Relaxed structures from a DFT study of the reaction Hf(NEtMe)4 → Hf(NEtMe)3* + NEtMe* (dissociative adsorption) on bare β-Si3N4(0001)

They can include metastable forms and reference structures, such as a clean host or a free molecule. Learned potentials proposed many of the starting structures, and made any amorphous part.

A slab (H18N60Si45), relaxed in r2SCAN+rVV10 with the first 60 atoms held:
123
Lattice="13.1581 0 0 -6.5791 11.3953 0 0 0 27.5" pbc="T T F"
H 10.907 0.976 6
H 6.859 1.361 6
H 1.971 1.461 6
H 4.328 4.775 6
H 0.28 5.159 6
H 8.55 5.26 6
H -2.251 8.573 6
H 6.859 8.958 6
H 1.971 9.058 6
H 4.546 1.866 6.36
H -0.657 2.727 6.36
H 9.269 3.005 6.359
H -2.033 5.664 6.36
H 5.922 6.525 6.36
H 2.689 6.803 6.359
H 4.546 9.463 6.36
H -0.657 10.323 6.36
H -3.89 10.602 6.359
N 8.772 0 7.197
Si 10.487 0.212 7.197
Si 7.731 1.379 7.197
Si 1.52 2.207 7.197
N -0.203 2.392 7.197
N 4.609 2.426 7.197
N 8.752 2.779 7.197
N 2.193 3.798 7.197
Si 3.908 4.011 7.197
Si 1.152 5.177 7.197
Si 8.099 6.006 7.197
N -1.97 6.225 7.197
N 6.376 6.191 7.197
N 2.173 6.577 7.197
N -4.386 7.597 7.197
Si -2.672 7.809 7.197
Si 7.731 8.975 7.197
Si 1.52 9.804 7.197
N -0.203 9.989 7.197
N 4.609 10.023 7.197
N -4.406 10.375 7.197
N 4.386 0 8.649
N 10.985 1.02 8.649
N 1.97 1.372 8.649
N 6.783 1.406 8.649
Si 5.059 1.591 8.649
Si -1.152 2.42 8.649
Si 9.251 3.586 8.649
N -2.193 3.799 8.649
N 4.406 4.818 8.649
N 0.203 5.205 8.649
N 8.549 5.171 8.649
Si -1.52 5.389 8.649
Si 5.427 6.218 8.649
Si 2.672 7.384 8.649
N 4.386 7.597 8.649
N -2.173 8.617 8.649
N 1.97 8.969 8.649
N 6.782 9.003 8.649
Si 5.059 9.188 8.649
Si -1.152 10.017 8.649
Si -3.908 11.183 8.649
N 8.772 0 10.117
Si 10.502 0.184 10.073
Si 7.748 1.406 10.073
Si 1.487 2.208 10.073
N -0.235 2.356 10.114
N 4.656 2.417 10.114
N 8.737 2.824 10.114
N 2.193 3.798 10.117
Si 3.923 3.982 10.073
Si 1.169 5.205 10.073
Si 8.066 6.006 10.073
N -1.923 6.216 10.114
N 6.344 6.154 10.114
N 2.158 6.622 10.114
N -4.386 7.597 10.117
Si -2.656 7.781 10.073
Si 7.748 9.003 10.073
Si 1.487 9.805 10.073
N -0.235 9.953 10.114
N 4.656 10.014 10.114
N -4.421 10.42 10.114
N 10.898 1.029 11.547
N 6.818 1.326 11.547
N 2.021 1.443 11.547
N 4.318 4.827 11.547
N 0.239 5.125 11.547
N 8.6 5.242 11.547
N -2.261 8.626 11.547
N 6.818 8.923 11.547
N 2.021 9.04 11.547
N 4.386 0 11.588
Si 5.084 1.577 11.636
Si -1.176 2.405 11.636
Si 9.25 3.615 11.636
N -2.193 3.798 11.588
Si -1.495 5.375 11.636
Si 5.403 6.203 11.636
Si 2.671 7.413 11.636
N 4.386 7.597 11.588
Si 5.084 9.174 11.636
Si -1.176 10.002 11.636
Si -3.908 11.212 11.636
Si 7.958 1.468 12.795
Si 1.328 2.359 12.795
Si 3.871 3.769 12.794
Si 1.379 5.267 12.794
Si 7.907 6.158 12.794
Si -2.707 7.567 12.794
Si -5.199 9.065 12.794
Si 1.328 9.956 12.795
Si 3.872 11.366 12.794
N -0.251 2.376 13.04
N 4.647 2.393 13.04
N 8.762 2.828 13.04
N -1.932 6.191 13.04
N 6.328 6.174 13.04
N 2.183 6.626 13.04
N -0.251 9.973 13.04
N 4.647 9.99 13.04
N -4.396 10.425 13.04
N 8.772 0 13.259
N 2.193 3.798 13.259
N -4.386 7.597 13.259

A slab (C12H50HfN64Si45), relaxed in r2SCAN+rVV10 with the first 60 atoms held:
172
Lattice="13.1581 0 0 -6.5791 11.3953 0 0 0 27.5" pbc="T T F"
H 10.907 0.976 6
H 6.859 1.361 6
H 1.971 1.461 6
H 4.328 4.775 6
H 0.28 5.159 6
H 8.55 5.26 6
H -2.251 8.573 6
H 6.859 8.958 6
H 1.971 9.058 6
H 4.546 1.866 6.36
H -0.657 2.727 6.36
H 9.269 3.005 6.359
H -2.033 5.664 6.36
H 5.922 6.525 6.36
H 2.689 6.803 6.359
H 4.546 9.463 6.36
H -0.657 10.323 6.36
H -3.89 10.602 6.359
N 8.772 0 7.197
Si 10.487 0.212 7.197
Si 7.731 1.379 7.197
Si 1.52 2.207 7.197
N -0.203 2.392 7.197
N 4.609 2.426 7.197
N 8.752 2.779 7.197
N 2.193 3.798 7.197
Si 3.908 4.011 7.197
Si 1.152 5.177 7.197
Si 8.099 6.006 7.197
N -1.97 6.225 7.197
N 6.376 6.191 7.197
N 2.173 6.577 7.197
N -4.386 7.597 7.197
Si -2.672 7.809 7.197
Si 7.731 8.975 7.197
Si 1.52 9.804 7.197
N -0.203 9.989 7.197
N 4.609 10.023 7.197
N -4.406 10.375 7.197
N 4.386 0 8.649
N 10.985 1.02 8.649
N 1.97 1.372 8.649
N 6.783 1.406 8.649
Si 5.059 1.591 8.649
Si -1.152 2.42 8.649
Si 9.251 3.586 8.649
N -2.193 3.799 8.649
N 4.406 4.818 8.649
N 0.203 5.205 8.649
N 8.549 5.171 8.649
Si -1.52 5.389 8.649
Si 5.427 6.218 8.649
Si 2.672 7.384 8.649
N 4.386 7.597 8.649
N -2.173 8.617 8.649
N 1.97 8.969 8.649
N 6.782 9.003 8.649
Si 5.059 9.188 8.649
Si -1.152 10.017 8.649
Si -3.908 11.183 8.649
N 8.768 0.012 10.143
Si 10.504 0.199 10.119
Si 7.734 1.409 10.121
Si 1.493 2.209 10.062
N -0.223 2.373 10.102
N 4.638 2.414 10.109
N 8.737 2.822 10.11
N 2.193 3.801 10.13
Si 3.924 3.983 10.065
Si 1.169 5.209 10.067
Si 8.073 6.006 10.067
N -1.924 6.221 10.115
N 6.351 6.155 10.112
N 2.168 6.614 10.112
N 8.769 7.599 10.114
Si -2.662 7.784 10.066
Si 7.738 9.001 10.072
Si 1.501 9.818 10.07
N -0.228 9.956 10.101
N 4.652 10.02 10.11
N -4.426 10.418 10.116
N 2.037 1.438 11.529
N 4.331 4.839 11.529
N 0.241 5.152 11.542
N 8.621 5.244 11.533
N -2.269 8.629 11.537
N 6.805 8.917 11.541
N 2.048 9.034 11.516
N 10.937 1.041 11.585
N 6.788 1.351 11.592
Si 5.071 1.568 11.62
Si -1.164 2.412 11.607
Si 9.25 3.587 11.627
N -2.184 3.808 11.604
Si -1.496 5.385 11.634
Si 5.415 6.215 11.628
Si 2.688 7.421 11.618
N 4.398 7.596 11.592
Si 5.052 9.203 11.645
Si -1.156 9.996 11.613
Si -3.91 11.199 11.634
N -2.198 11.381 11.607
Si 1.38 2.393 12.752
Si 3.869 3.801 12.769
Si 1.383 5.289 12.777
Si 7.915 6.146 12.772
Si -2.712 7.57 12.776
Si -5.215 9.062 12.778
Si 1.402 9.942 12.794
Si 10.574 0.128 13.017
Si 7.746 1.525 13.03
N -0.195 2.446 12.995
N 4.578 2.391 13.019
N 8.708 2.839 12.998
N 6.334 6.149 13.047
N 2.205 6.637 13.041
N -0.202 9.898 12.974
N 4.638 10.022 13.023
N -1.922 6.201 13.057
N -4.415 10.427 13.052
N 8.77 0.017 13.301
N 2.206 3.834 13.268
N 8.768 7.595 13.256
H 10.946 2.945 14.004
H 2.017 8.812 14.281
H -0.657 11.176 14.525
N 10.964 0.91 14.675
H -0.088 0.699 14.824
N 7.101 1.518 14.771
C 10.862 2.393 14.931
H 5.972 3.302 14.884
H 5.031 1.217 14.952
H 7.715 3.524 15.037
H 0.663 9.651 15.127
H 5.559 10.617 15.056
C 5.939 0.656 15.178
H 9.818 2.633 15.234
C 12.17 0.284 15.277
C 6.882 2.883 15.315
C 1.591 9.106 15.31
H 0.436 7.311 15.367
Hf 9.002 0.526 15.592
H -0.322 2.873 15.622
H 4.22 8.699 15.764
C -1.351 2.964 15.964
H 2.076 7.096 15.979
C 1.228 7.777 15.954
N 2.532 9.946 15.991
H -1.577 4.028 16.057
H 12.186 0.45 16.354
H 6.783 2.839 16.4
C 3.681 9.247 16.546
C 5.963 0.244 16.645
H -1.499 11.028 16.842
H 11.703 2.503 16.946
H 0.25 11.022 16.918
H 9.102 3.371 17.022
H 0.865 7.952 16.97
H 4.37 9.962 16.997
H 5.941 1.092 17.33
H 3.38 8.543 17.33
N 9.168 1.309 17.486
C 9.113 2.707 17.885
H 2.407 10.817 18.368
H 8.202 2.909 18.468
H 9.967 2.998 18.506
C 9.193 0.449 18.674
H 11.34 0.183 18.796
H 8.373 0.745 19.347
C 10.511 0.481 19.442
H 10.734 1.472 19.839
H 3.894 11.185 20.286

A slab (C12H50HfN64Si45), relaxed in r2SCAN+rVV10 with the first 60 atoms held:
172
Lattice="13.1581 0 0 -6.5791 11.3953 0 0 0 27.5" pbc="T T F"
H 10.907 0.976 6
H 6.859 1.361 6
H 1.971 1.461 6
H 4.328 4.775 6
H 0.28 5.159 6
H 8.55 5.26 6
H -2.251 8.573 6
H 6.859 8.958 6
H 1.971 9.058 6
H 4.546 1.866 6.36
H -0.657 2.727 6.36
H 9.269 3.005 6.359
H -2.033 5.664 6.36
H 5.922 6.525 6.36
H 2.689 6.803 6.359
H 4.546 9.463 6.36
H -0.657 10.323 6.36
H -3.89 10.602 6.359
N 8.772 0 7.197
Si 10.487 0.212 7.197
Si 7.731 1.379 7.197
Si 1.52 2.207 7.197
N -0.203 2.392 7.197
N 4.609 2.426 7.197
N 8.752 2.779 7.197
N 2.193 3.798 7.197
Si 3.908 4.011 7.197
Si 1.152 5.177 7.197
Si 8.099 6.006 7.197
N -1.97 6.225 7.197
N 6.376 6.191 7.197
N 2.173 6.577 7.197
N -4.386 7.597 7.197
Si -2.672 7.809 7.197
Si 7.731 8.975 7.197
Si 1.52 9.804 7.197
N -0.203 9.989 7.197
N 4.609 10.023 7.197
N -4.406 10.375 7.197
N 4.386 0 8.649
N 10.985 1.02 8.649
N 1.97 1.372 8.649
N 6.783 1.406 8.649
Si 5.059 1.591 8.649
Si -1.152 2.42 8.649
Si 9.251 3.586 8.649
N -2.193 3.799 8.649
N 4.406 4.818 8.649
N 0.203 5.205 8.649
N 8.549 5.171 8.649
Si -1.52 5.389 8.649
Si 5.427 6.218 8.649
Si 2.672 7.384 8.649
N 4.386 7.597 8.649
N -2.173 8.617 8.649
N 1.97 8.969 8.649
N 6.782 9.003 8.649
Si 5.059 9.188 8.649
Si -1.152 10.017 8.649
Si -3.908 11.183 8.649
Si 10.512 0.194 10.122
Si 7.753 1.386 10.068
Si 1.487 2.208 10.064
N -0.229 2.372 10.11
N 4.644 2.413 10.111
N 8.737 2.815 10.099
N 2.195 3.798 10.131
Si 3.927 3.98 10.067
Si 1.168 5.202 10.062
Si 8.072 6.01 10.065
N -1.922 6.221 10.116
N 6.349 6.152 10.115
N 2.166 6.606 10.103
N -4.382 7.597 10.113
Si -2.653 7.79 10.071
Si 7.744 8.996 10.066
Si 1.499 9.793 10.124
N -0.228 9.952 10.11
N 4.655 10.014 10.111
N -4.426 10.413 10.111
N 2.205 11.391 10.145
N 6.799 1.304 11.514
N 2.025 1.426 11.527
N 4.343 4.811 11.543
N 0.228 5.112 11.529
N 8.611 5.248 11.536
N -2.261 8.64 11.539
N 6.813 8.901 11.533
N 10.931 1.043 11.594
Si 5.083 1.558 11.616
Si -1.177 2.419 11.62
Si 9.237 3.601 11.609
N 10.957 3.81 11.607
Si -1.503 5.383 11.635
Si 5.412 6.201 11.635
Si 2.676 7.403 11.609
N 4.392 7.585 11.604
N 2.005 9.001 11.596
Si 5.065 9.187 11.628
Si -1.14 10.017 11.642
Si -3.906 11.194 11.626
N -2.203 11.386 11.587
Si 7.912 1.41 12.787
Si 1.358 2.34 12.769
Si 3.891 3.751 12.776
Si 1.385 5.195 12.751
Si 7.914 6.161 12.775
Si -2.701 7.583 12.779
Si -5.212 9.065 12.773
Si 10.603 0.127 13.034
N -0.217 2.432 13.019
N 4.647 2.366 13.041
N 8.674 2.822 12.967
N 2.224 6.53 12.987
Si 1.386 9.773 13.03
N -0.233 9.971 13.025
N 4.702 10.04 12.998
N -4.421 10.433 13.046
N -1.918 6.208 13.052
N 6.334 6.158 13.055
N 2.219 3.761 13.268
N -4.384 7.602 13.256
N 2.204 11.386 13.306
H 6.614 1.505 14.278
H 3.27 7.526 14.415
H 10.017 2.592 14.49
H 0.534 7.414 14.573
N 1.824 9.073 14.709
H 3.96 9.092 14.684
N 10.903 0.695 14.778
H -0.144 0.742 14.897
H -1.452 2.631 14.927
C 3.139 8.433 15.009
H 8.034 2.229 15.123
H -0.204 8.887 15.147
H 5.726 10.535 15.095
C 10.757 2.143 15.156
C 0.679 8.261 15.244
C 12.183 0.192 15.341
C 7.085 1.72 15.303
H 6.155 3.643 15.363
Hf 2.489 10.973 15.615
H -1.181 11.059 15.631
C 6.136 2.72 15.944
N 7.31 0.479 15.987
H 5.112 2.35 15.959
H 3.193 8.192 16.067
H 12.19 0.331 16.422
C -0.484 11.226 16.462
C 10.38 2.363 16.614
H 1.574 6.952 16.746
C 0.855 7.769 16.67
H 10.272 3.437 16.782
H 9.42 1.912 16.897
H -0.245 10.26 16.908
H 6.465 2.933 16.964
H -0.107 7.391 17.019
H 4.841 9.4 16.97
H 5.598 0.433 17.23
H 11.131 1.989 17.311
H 1.174 8.561 17.352
N 3.087 10.444 17.505
C 4.288 9.704 17.857
H 4.036 8.795 18.424
H 1.342 11.17 18.391
H 4.974 10.295 18.475
C 2.29 10.728 18.702
H 9.784 1.222 19.246
H 2.051 9.777 19.207
C 9.532 0.268 19.71
H 3.862 11.236 20.132
H 8.846 0.463 20.537

A slab (C12H50HfN64Si45), relaxed in r2SCAN+rVV10 with the first 60 atoms held:
172
Lattice="13.1581 0 0 -6.5791 11.3953 0 0 0 27.5" pbc="T T F"
H 10.907 0.976 6
H 6.859 1.361 6
H 1.971 1.461 6
H 4.328 4.775 6
H 0.28 5.159 6
H 8.55 5.26 6
H -2.251 8.573 6
H 6.859 8.958 6
H 1.971 9.058 6
H 4.546 1.866 6.36
H -0.657 2.727 6.36
H 9.269 3.005 6.359
H -2.033 5.664 6.36
H 5.922 6.525 6.36
H 2.689 6.803 6.359
H 4.546 9.463 6.36
H -0.657 10.323 6.36
H -3.89 10.602 6.359
N 8.772 0 7.197
Si 10.487 0.212 7.197
Si 7.731 1.379 7.197
Si 1.52 2.207 7.197
N -0.203 2.392 7.197
N 4.609 2.426 7.197
N 8.752 2.779 7.197
N 2.193 3.798 7.197
Si 3.908 4.011 7.197
Si 1.152 5.177 7.197
Si 8.099 6.006 7.197
N -1.97 6.225 7.197
N 6.376 6.191 7.197
N 2.173 6.577 7.197
N -4.386 7.597 7.197
Si -2.672 7.809 7.197
Si 7.731 8.975 7.197
Si 1.52 9.804 7.197
N -0.203 9.989 7.197
N 4.609 10.023 7.197
N -4.406 10.375 7.197
N 4.386 0 8.649
N 10.985 1.02 8.649
N 1.97 1.372 8.649
N 6.783 1.406 8.649
Si 5.059 1.591 8.649
Si -1.152 2.42 8.649
Si 9.251 3.586 8.649
N -2.193 3.799 8.649
N 4.406 4.818 8.649
N 0.203 5.205 8.649
N 8.549 5.171 8.649
Si -1.52 5.389 8.649
Si 5.427 6.218 8.649
Si 2.672 7.384 8.649
N 4.386 7.597 8.649
N -2.173 8.617 8.649
N 1.97 8.969 8.649
N 6.782 9.003 8.649
Si 5.059 9.188 8.649
Si -1.152 10.017 8.649
Si -3.908 11.183 8.649
Si 10.512 0.193 10.121
Si 7.753 1.383 10.067
Si 1.489 2.208 10.064
N -0.228 2.371 10.108
N 4.643 2.411 10.112
N 8.736 2.814 10.097
N 2.195 3.799 10.132
Si 3.928 3.98 10.067
Si 1.167 5.204 10.063
Si 8.071 6.011 10.064
N -1.924 6.221 10.113
N 6.349 6.153 10.114
N 2.167 6.607 10.1
N -4.385 7.599 10.114
Si -2.656 7.79 10.07
Si 7.741 8.999 10.069
Si 1.499 9.79 10.129
N -0.228 9.95 10.114
N 4.655 10.014 10.113
N -4.425 10.413 10.112
N 2.205 11.389 10.146
N 6.798 1.299 11.513
N 2.031 1.425 11.525
N 4.35 4.808 11.541
N 0.226 5.118 11.532
N 8.609 5.248 11.533
N -2.266 8.64 11.537
N 6.808 8.911 11.537
N 10.932 1.041 11.592
Si 5.083 1.557 11.618
Si -1.176 2.418 11.617
Si 9.238 3.602 11.603
N 10.957 3.807 11.602
Si -1.507 5.382 11.63
Si 5.413 6.201 11.633
Si 2.683 7.401 11.605
N 4.397 7.587 11.597
N 2.003 8.996 11.604
Si 5.058 9.19 11.635
Si -1.139 10.01 11.648
Si -3.903 11.193 11.627
N -2.199 11.383 11.594
Si 1.394 5.194 12.746
Si 7.912 1.412 12.782
Si 1.365 2.339 12.767
Si 3.898 3.753 12.778
Si 7.913 6.162 12.773
Si -2.71 7.586 12.775
Si -5.215 9.07 12.775
Si 10.594 0.13 13.031
N -0.21 2.436 13.01
N 4.656 2.368 13.045
N 8.675 2.823 12.96
N -1.942 6.203 13.042
N 2.246 6.518 12.973
Si 1.383 9.755 13.047
N -0.24 9.937 13.039
N 4.674 10.033 13.01
N -4.422 10.436 13.049
N 6.334 6.156 13.054
N 2.225 3.759 13.269
N -4.39 7.605 13.257
N 2.193 11.386 13.306
H 6.651 1.53 14.295
H 10.058 2.653 14.468
H -0.046 6.917 14.485
H 3.137 7.442 14.481
N 1.849 9.121 14.745
N 10.903 0.738 14.762
H 3.974 8.943 14.782
H -0.143 0.748 14.868
H -1.408 2.657 14.893
H 8.158 2.177 15.053
C 10.793 2.192 15.131
C 3.091 8.359 15.07
H 5.7 10.556 15.084
H 6.421 3.76 15.222
C 12.178 0.216 15.323
C 7.175 1.764 15.291
H -0.165 9.214 15.277
C 0.368 7.15 15.464
C 0.702 8.625 15.569
Hf 2.493 11.042 15.612
H 1.232 6.514 15.66
C 6.352 2.896 15.884
H -1.262 11.309 15.854
N 7.317 0.551 16.047
H 5.302 2.622 15.976
H 3.086 8.127 16.134
H -0.401 6.921 16.207
H 12.194 0.363 16.403
C 6.072 0.079 16.632
C 10.436 2.429 16.592
H 0.959 8.852 16.615
H 10.354 3.506 16.754
H 9.469 1.999 16.89
H 6.748 3.164 16.867
H 4.905 9.366 16.876
H -0.35 10.535 17.16
H 11.187 2.044 17.283
H 5.677 0.802 17.353
N 3.182 10.44 17.447
C 4.387 9.697 17.775
H 4.146 8.803 18.369
H 5.098 10.294 18.357
H 1.447 11.158 18.365
C 2.387 10.685 18.654
H 2.13 9.718 19.119
H 9.934 1.131 19.26
C 9.646 0.174 19.696
H 3.958 11.1 20.113
H 8.96 0.369 20.523

A slab (C12H50HfN64Si45), relaxed in r2SCAN+rVV10 with the first 60 atoms held:
172
Lattice="13.1581 0 0 -6.5791 11.3953 0 0 0 27.5" pbc="T T F"
H 10.907 0.976 6
H 6.859 1.361 6
H 1.971 1.461 6
H 4.328 4.775 6
H 0.28 5.159 6
H 8.55 5.26 6
H -2.251 8.573 6
H 6.859 8.958 6
H 1.971 9.058 6
H 4.546 1.866 6.36
H -0.657 2.727 6.36
H 9.268 3.005 6.359
H -2.033 5.664 6.36
H 5.922 6.525 6.36
H 2.69 6.803 6.359
H 4.546 9.463 6.36
H -0.657 10.323 6.36
H -3.89 10.602 6.359
N 8.772 0 7.197
Si 10.487 0.212 7.197
Si 7.731 1.378 7.197
Si 1.52 2.207 7.197
N -0.203 2.392 7.197
N 4.609 2.426 7.197
N 8.752 2.779 7.197
N 2.193 3.798 7.197
Si 3.908 4.011 7.197
Si 1.152 5.177 7.197
Si 8.099 6.006 7.197
N -1.97 6.225 7.197
N 6.376 6.19 7.197
N 2.173 6.577 7.197
N -4.386 7.597 7.197
Si -2.672 7.809 7.197
Si 7.731 8.975 7.197
Si 1.52 9.804 7.197
N -0.203 9.989 7.197
N 4.609 10.023 7.197
N -4.406 10.375 7.197
N 4.386 0 8.649
N 10.985 1.02 8.649
N 1.97 1.372 8.649
N 6.782 1.406 8.649
Si 5.059 1.591 8.649
Si -1.152 2.42 8.649
Si 9.251 3.586 8.649
N -2.193 3.798 8.649
N 4.406 4.818 8.649
N 0.203 5.205 8.649
N 8.549 5.171 8.649
Si -1.52 5.39 8.649
Si 5.427 6.218 8.649
Si 2.672 7.384 8.649
N 4.386 7.597 8.649
N -2.173 8.617 8.649
N 1.97 8.969 8.649
N 6.782 9.003 8.649
Si 5.059 9.188 8.649
Si -1.152 10.017 8.649
Si -3.908 11.183 8.649
N 8.775 0.003 10.108
Si 10.502 0.191 10.068
Si 7.745 1.4 10.064
Si 1.502 2.206 10.112
N -0.228 2.357 10.108
N 4.65 2.42 10.102
N 8.731 2.821 10.113
N 2.194 3.798 10.135
Si 3.918 3.995 10.107
Si 1.158 5.193 10.111
Si 8.068 6.007 10.064
N -1.95 6.211 10.106
N 6.353 6.18 10.108
N 2.155 6.615 10.106
N -4.388 7.598 10.132
Si -2.658 7.782 10.062
Si 7.744 9.002 10.064
Si 1.496 9.808 10.064
N -0.228 9.95 10.113
N 4.656 10.019 10.116
N -4.413 10.404 10.108
N 10.889 1.042 11.538
N 6.811 1.304 11.527
N 8.595 5.23 11.536
N -2.255 8.632 11.53
N 6.805 8.926 11.535
N 2.042 9.051 11.529
N 2.031 1.407 11.574
Si 5.063 1.589 11.613
Si -1.142 2.413 11.629
Si 9.243 3.599 11.631
N 10.952 3.79 11.614
N 4.357 4.851 11.563
N 0.2 5.132 11.564
Si -1.507 5.369 11.612
Si 5.404 6.223 11.613
Si 2.645 7.387 11.628
N 4.375 7.608 11.616
Si 5.069 9.182 11.636
Si -1.162 10.001 11.63
Si -3.896 11.202 11.611
N -2.182 11.383 11.599
Si 7.941 1.459 12.769
Si 7.923 6.161 12.767
Si -2.719 7.583 12.761
Si -5.21 9.042 12.766
Si 1.335 9.941 12.775
Si 3.869 11.376 12.773
Si 1.424 2.192 12.986
N -0.206 2.309 12.992
N 4.688 2.441 12.975
N 8.731 2.829 13.049
Si 4.004 3.917 12.961
Si 1.169 5.297 12.984
N -1.97 6.198 13.016
N 6.346 6.224 13.03
N 2.055 6.666 12.993
N -4.372 10.379 13.019
N -0.246 9.949 13.052
N 4.661 10.008 13.057
N 2.201 3.824 13.188
N -4.385 7.595 13.268
N 2.189 11.392 13.256
H 4.172 6.557 14.129
H -2.216 4.129 14.316
H 3.21 0.064 14.567
N 4.282 4.506 14.71
H 3.989 1.61 14.771
N 1.847 1.676 14.795
H -0.127 3.19 14.797
N 0.555 5.176 14.757
H -0.183 1.159 14.905
H 5.585 2.901 15.04
H 6.387 4.46 14.96
C 4.062 5.966 15.032
H -0.652 6.885 14.999
C 3.147 1.006 15.116
H 1.083 7.178 15.131
H -5.652 11.212 15.082
C 5.504 3.943 15.334
C -1.83 4.26 15.321
H 2.996 6.11 15.294
C 0.744 0.85 15.387
Hf 2.265 3.825 15.359
C -0.317 4.122 15.351
C 0.284 6.485 15.387
H -2.161 5.226 15.704
H 5.968 6.556 15.826
H 10.918 3.471 15.957
C 4.922 6.549 16.13
H 3.201 0.797 16.186
H 4.613 7.587 16.268
H -0.015 4.048 16.412
H 5.454 4.032 16.419
H 0.207 6.359 16.469
C 0.622 0.951 16.897
H 4.823 6.032 17.084
H 12.93 0.347 17.22
H 0.431 1.978 17.224
H 3.107 2.466 17.266
N 2.426 4.474 17.285
H 1.501 0.58 17.427
H 2.191 6.517 17.523
C 2.946 3.302 17.972
C 2.304 5.629 18.15
H 3.926 3.502 18.428
H 0.189 5.421 18.59
H 2.274 2.901 18.74
H 3.234 5.765 18.722
C 1.133 5.537 19.125
H 1.072 6.441 19.733
H 1.242 4.689 19.803

A slab (C12H50HfN64Si45), relaxed in r2SCAN+rVV10 with the first 60 atoms held:
172
Lattice="13.1581 0 0 -6.5791 11.3953 0 0 0 27.5" pbc="T T F"
H 10.907 0.976 6
H 6.859 1.361 6
H 1.971 1.461 6
H 4.328 4.775 6
H 0.28 5.159 6
H 8.55 5.26 6
H -2.251 8.573 6
H 6.859 8.958 6
H 1.971 9.058 6
H 4.546 1.866 6.36
H -0.657 2.727 6.36
H 9.269 3.005 6.359
H -2.033 5.664 6.36
H 5.922 6.525 6.36
H 2.689 6.803 6.359
H 4.546 9.463 6.36
H -0.657 10.323 6.36
H -3.89 10.602 6.359
N 8.772 0 7.197
Si 10.487 0.212 7.197
Si 7.731 1.379 7.197
Si 1.52 2.207 7.197
N -0.203 2.392 7.197
N 4.609 2.426 7.197
N 8.752 2.779 7.197
N 2.193 3.798 7.197
Si 3.908 4.011 7.197
Si 1.152 5.177 7.197
Si 8.099 6.006 7.197
N -1.97 6.225 7.197
N 6.376 6.191 7.197
N 2.173 6.577 7.197
N -4.386 7.597 7.197
Si -2.672 7.809 7.197
Si 7.731 8.975 7.197
Si 1.52 9.804 7.197
N -0.203 9.989 7.197
N 4.609 10.023 7.197
N -4.406 10.375 7.197
N 4.386 0 8.649
N 10.985 1.02 8.649
N 1.97 1.372 8.649
N 6.783 1.406 8.649
Si 5.059 1.591 8.649
Si -1.152 2.42 8.649
Si 9.251 3.586 8.649
N -2.193 3.799 8.649
N 4.406 4.818 8.649
N 0.203 5.205 8.649
N 8.549 5.171 8.649
Si -1.52 5.389 8.649
Si 5.427 6.218 8.649
Si 2.672 7.384 8.649
N 4.386 7.597 8.649
N -2.173 8.617 8.649
N 1.97 8.969 8.649
N 6.782 9.003 8.649
Si 5.059 9.188 8.649
Si -1.152 10.017 8.649
Si -3.908 11.183 8.649
N 8.766 0.017 10.14
Si 10.491 0.211 10.102
Si 7.722 1.423 10.137
Si 1.498 2.209 10.057
N -0.218 2.373 10.094
N 4.636 2.415 10.102
N 8.755 2.811 10.101
N 2.194 3.805 10.131
Si 3.925 3.979 10.066
Si 1.171 5.21 10.066
Si 8.072 5.992 10.068
N -1.936 6.228 10.103
N 6.345 6.165 10.111
N 2.169 6.621 10.114
N 8.743 7.592 10.137
Si -2.684 7.788 10.06
Si 7.721 9.012 10.131
Si 1.497 9.824 10.063
N -0.228 9.958 10.107
N 4.632 10.02 10.109
N -4.434 10.417 10.117
N 2.026 1.438 11.516
N 4.328 4.848 11.529
N 0.241 5.17 11.533
N 8.613 5.195 11.528
N -2.284 8.636 11.515
N 2.035 9.05 11.53
N 10.988 1.019 11.565
N 6.789 1.405 11.607
Si 5.068 1.566 11.619
Si -1.145 2.437 11.601
Si 9.292 3.55 11.624
N -2.16 3.818 11.558
Si -1.497 5.398 11.62
Si 5.415 6.208 11.616
Si 2.654 7.428 11.622
N 4.382 7.604 11.636
N 6.781 8.975 11.636
Si 5.057 9.179 11.574
Si -1.183 9.99 11.618
Si -3.915 11.189 11.642
N -2.2 11.381 11.588
Si 1.395 2.412 12.733
Si 7.958 6.174 12.729
Si 1.306 9.998 12.742
Si 3.857 3.819 12.78
Si 1.36 5.303 12.785
Si -2.717 7.577 12.752
Si 10.349 0.318 12.987
N 4.477 2.368 12.985
N -0.186 2.486 12.991
N 8.921 2.668 12.969
N 6.37 6.143 13.001
N -1.92 6.212 13.036
N 2.193 6.646 13.045
N -0.269 9.86 13.015
N 4.507 10.071 12.976
N -4.47 10.477 13.042
Si 7.717 1.548 13.11
Si 7.812 9.106 13.062
N -4.369 7.6 13.222
N 8.677 0.001 13.253
N 2.191 3.86 13.274
H -0.122 0.371 14.255
H 7.365 3.799 14.511
N 6.867 1.774 14.597
H 5.961 7.266 14.614
H 2.142 8.388 14.589
N 10.964 0.663 14.692
N 6.987 9.107 14.77
H -0.496 11.256 14.804
Hf 4.904 9.916 14.87
C 12.387 0.793 15.036
H 4.913 1.139 15.019
H -0.461 1.83 15.15
C 6.762 3.123 15.114
H 5.719 3.481 15.094
C 5.948 0.847 15.246
H 9.081 1.318 15.334
H 10.324 2.554 15.316
H -4.934 10.738 15.321
C 6.479 7.836 15.397
H 8.346 6.711 15.465
C 10.122 1.513 15.583
C 2.223 8.434 15.681
C -5.228 9.77 15.715
H -4.32 9.174 15.831
H 0.093 8.597 15.884
H 12.581 0.293 16.017
H 2.285 7.375 15.974
N 3.474 9.1 16.024
H 0.947 10.133 15.983
C 7.482 6.922 16.092
H 7.118 3.184 16.152
H 5.754 8.11 16.185
H 6.978 5.979 16.31
C 0.989 9.084 16.273
H 7.459 9.863 16.702
C 6.126 0.79 16.763
H 7.172 0.634 17.042
H 7.839 7.343 17.032
C 10.34 1.257 17.063
H -1.036 11.355 17.171
H 10.149 0.211 17.316
H 5.784 1.704 17.251
H 11.335 1.536 17.416
C 3.831 8.943 17.422
H 0.968 9.024 17.364
H 9.622 1.859 17.622
H 4.79 9.435 17.649
H 3.933 7.883 17.704
H 3.097 9.405 18.092
